Relaxed point defects in TiGeSi (C2/c)

Each is one defect in a periodic cell, named by the atoms that it adds and removes. Nearby atoms may have rearranged, and its site needn't be the most stable one. Unless it was free, the lattice is the bulk crystal's, which may come from another functional.

One interstitial N atom (Ge16NSi16Ti16), relaxed in r2SCAN with the lattice free:
49
Lattice="2.5153 8.476 4.3686 2.4533 -8.4488 4.3505 9.832 0.0357 0.0031" pbc="T T T"
Ge 4.324 -1.787 1.028
Si 1.839 -0.251 1.039
Ge 9.217 -1.72 1.131
Si 6.776 -0.319 1.126
Ti 4.318 1.039 1.073
Ti 9.249 1.074 1.12
Ti 3.046 -1.073 3.118
Si 3.079 -3.94 3.236
Ge 5.553 -2.461 3.238
Si 5.612 0.373 3.235
Ge 3.102 1.801 3.25
Ti 5.535 -5.269 3.256
Ti 10.457 -5.242 3.274
Si 7.992 -3.918 3.256
Ge 10.461 -2.449 3.267
Ti 8.013 -1.015 3.299
Si 10.47 0.323 3.265
Ge 8.031 1.794 3.269
Ti 5.572 3.232 3.26
Ti 10.484 3.222 3.281
Si 3.106 4.539 3.259
Si 8.024 4.543 3.276
Ge 5.573 6.012 3.254
Ge 10.526 6.023 3.358
N 3.274 -0.97 4.988
Ge 9.223 -5.959 5.435
Ge 4.315 -5.941 5.449
Si 6.766 -4.513 5.432
Si 11.702 -4.51 5.431
Ti 9.208 -3.188 5.427
Ti 4.271 -3.079 5.425
Ge 6.751 -1.725 5.449
Si 9.256 -0.297 5.449
Ti 11.782 0.965 5.45
Ti 6.798 1.071 5.432
Ge 4.345 2.492 5.426
Ge 9.269 2.488 5.447
Si 6.817 3.934 5.447
Ti 4.348 5.297 5.424
Si 11.735 3.943 5.452
Ti 9.269 5.28 5.461
Ge 11.568 -1.911 5.595
Si 4.503 -0.04 5.74
Si 8.05 0.335 7.613
Ge 10.519 1.791 7.615
Ti 5.607 -1.04 7.715
Ti 10.502 -0.976 7.665
Ge 5.609 1.81 7.659
Si 12.949 0.353 7.754

One Ti vacancy (Ge16Si16Ti15), relaxed in r2SCAN:
47
Lattice="-2.4693 8.4378 -4.319 -2.4693 -8.4378 -4.319 -9.8029 0 0.0142" pbc="T T T"
Ge -5.547 -1.617 -7.556
Si -12.885 -0.327 -7.566
Ge -10.448 -1.741 -7.549
Si -8.011 -0.327 -7.533
Ti -10.448 1.052 -7.549
Ge -6.638 1.688 -5.49
Ti -9.237 -5.277 -5.372
Ti -4.311 -5.228 -5.426
Si -11.656 -3.935 -5.384
Si -6.76 -3.904 -5.394
Ge -9.211 -2.474 -5.396
Ge -4.311 -2.451 -5.41
Ti -6.762 -1.069 -5.362
Ti -11.682 -1.019 -5.405
Si -9.201 0.327 -5.387
Si -4.375 0.361 -5.429
Ge -11.673 1.756 -5.384
Ti -9.19 3.161 -5.408
Ti -4.313 3.21 -5.368
Si -11.667 4.534 -5.386
Si -6.771 4.503 -5.396
Ge -9.216 5.964 -5.384
Ge -4.313 5.987 -5.384
Ge -10.466 -5.966 -3.212
Ge -5.492 -5.966 -3.249
Si -7.979 -4.563 -3.23
Si -3.077 -4.446 -3.237
Ti -10.428 -3.149 -3.223
Ti -5.529 -3.149 -3.238
Ge -7.979 -1.746 -3.23
Ge -3.077 -1.736 -3.237
Si -10.448 -0.289 -3.233
Si -5.509 -0.289 -3.228
Ti -7.979 1.05 -3.23
Ti -3.077 1.064 -3.237
Ge -10.404 2.453 -3.227
Ge -5.554 2.453 -3.234
Si -7.979 3.877 -3.23
Si -3.077 3.939 -3.237
Ti -10.423 5.235 -3.215
Ti -5.535 5.235 -3.246
Ti -9.196 -1.069 -1.099
Ti -4.276 -1.019 -1.056
Si -6.756 0.327 -1.074
Ge -4.284 1.756 -1.077
Si -1.779 0.361 -1.046
Ge -9.32 1.688 -0.97

One Ge vacancy (Ge15Si16Ti16), relaxed in r2SCAN:
47
Lattice="-2.4693 8.4378 -4.319 -2.4693 -8.4378 -4.319 -9.8029 0 0.0142" pbc="T T T"
Ge -5.547 -1.818 -7.556
Si -12.9 -0.32 -7.56
Ti -5.547 1.026 -7.556
Ge -10.448 -1.751 -7.549
Si -7.996 -0.32 -7.539
Ti -10.448 1.044 -7.549
Ge -4.397 6.017 -5.505
Ti -9.218 -5.255 -5.387
Ti -4.311 -5.265 -5.397
Si -11.693 -3.867 -5.354
Si -6.744 -3.882 -5.398
Ge -9.198 -2.475 -5.394
Ti -11.679 -1.061 -5.39
Ti -6.755 -1.039 -5.39
Si -9.24 0.319 -5.369
Si -4.283 0.263 -5.381
Ge -6.744 1.737 -5.379
Ge -11.673 1.75 -5.394
Ti -9.209 3.183 -5.393
Ti -4.313 3.173 -5.397
Si -11.683 4.555 -5.381
Si -6.734 4.571 -5.425
Ge -9.229 5.962 -5.386
Ge -4.227 -2.421 -5.289
Si -5.404 -0.409 -3.264
Ge -10.454 -5.966 -3.238
Ge -5.503 -5.966 -3.223
Si -7.979 -4.546 -3.23
Si -3.077 -4.402 -3.237
Ti -10.395 -3.188 -3.233
Ti -5.563 -3.188 -3.227
Ge -7.979 -1.73 -3.23
Si -10.554 -0.409 -3.197
Ti -7.979 1.03 -3.23
Ti -3.077 1.074 -3.237
Ge -10.438 2.474 -3.232
Ge -5.52 2.474 -3.229
Si -7.979 3.905 -3.23
Si -3.077 3.932 -3.237
Ti -10.436 5.258 -3.224
Ti -5.522 5.258 -3.237
Ti -4.278 -1.061 -1.07
Ti -9.202 -1.039 -1.071
Si -6.718 0.319 -1.092
Si -1.872 0.263 -1.094
Ge -9.213 1.737 -1.082
Ge -4.285 1.75 -1.067

One Si vacancy (Ge16Si15Ti16), relaxed in r2SCAN:
47
Lattice="-2.4693 8.4378 -4.319 -2.4693 -8.4378 -4.319 -9.8029 0 0.0142" pbc="T T T"
Ge -10.48 -1.741 -7.561
Si -8.004 -0.325 -7.555
Ti -10.419 1.035 -7.557
Ti -5.593 1.009 -7.554
Ge -5.524 -1.752 -7.546
Si -12.905 -0.17 -7.546
Ge -11.757 1.806 -5.501
Ti -9.234 -5.271 -5.393
Ti -4.316 -5.258 -5.405
Si -11.609 -3.923 -5.408
Si -6.792 -3.897 -5.37
Ge -9.217 -2.456 -5.401
Ge -4.297 -2.478 -5.378
Ti -11.668 -1.04 -5.385
Ti -6.76 -1.03 -5.4
Si -9.236 0.345 -5.386
Si -4.29 0.353 -5.427
Ge -6.781 1.75 -5.395
Ti -9.227 3.187 -5.394
Ti -4.295 3.162 -5.362
Si -11.701 4.488 -5.402
Si -6.764 4.554 -5.388
Ge -9.242 5.964 -5.402
Ge -4.31 5.978 -5.391
Ge -2.914 -4.659 -3.271
Ge -5.548 -5.952 -3.24
Si -8.111 -4.622 -3.2
Ti -5.539 -3.184 -3.23
Ti -10.421 -3.118 -3.231
Ge -7.988 -1.735 -3.237
Ge -3.075 -1.719 -3.232
Si -10.433 -0.276 -3.23
Si -5.535 -0.308 -3.235
Ti -7.988 1.045 -3.23
Ti -3.078 1.054 -3.243
Ge -10.434 2.407 -3.23
Ge -5.541 2.472 -3.229
Si -7.982 3.896 -3.248
Si -3.081 3.907 -3.218
Ti -10.437 5.252 -3.228
Ti -5.53 5.267 -3.233
Ti -9.201 -1.042 -1.069
Ti -4.307 -1.031 -1.072
Si -1.832 0.34 -1.088
Ge -4.292 1.747 -1.081
Si -6.779 0.356 -1.04
Ge -9.114 1.793 -0.965
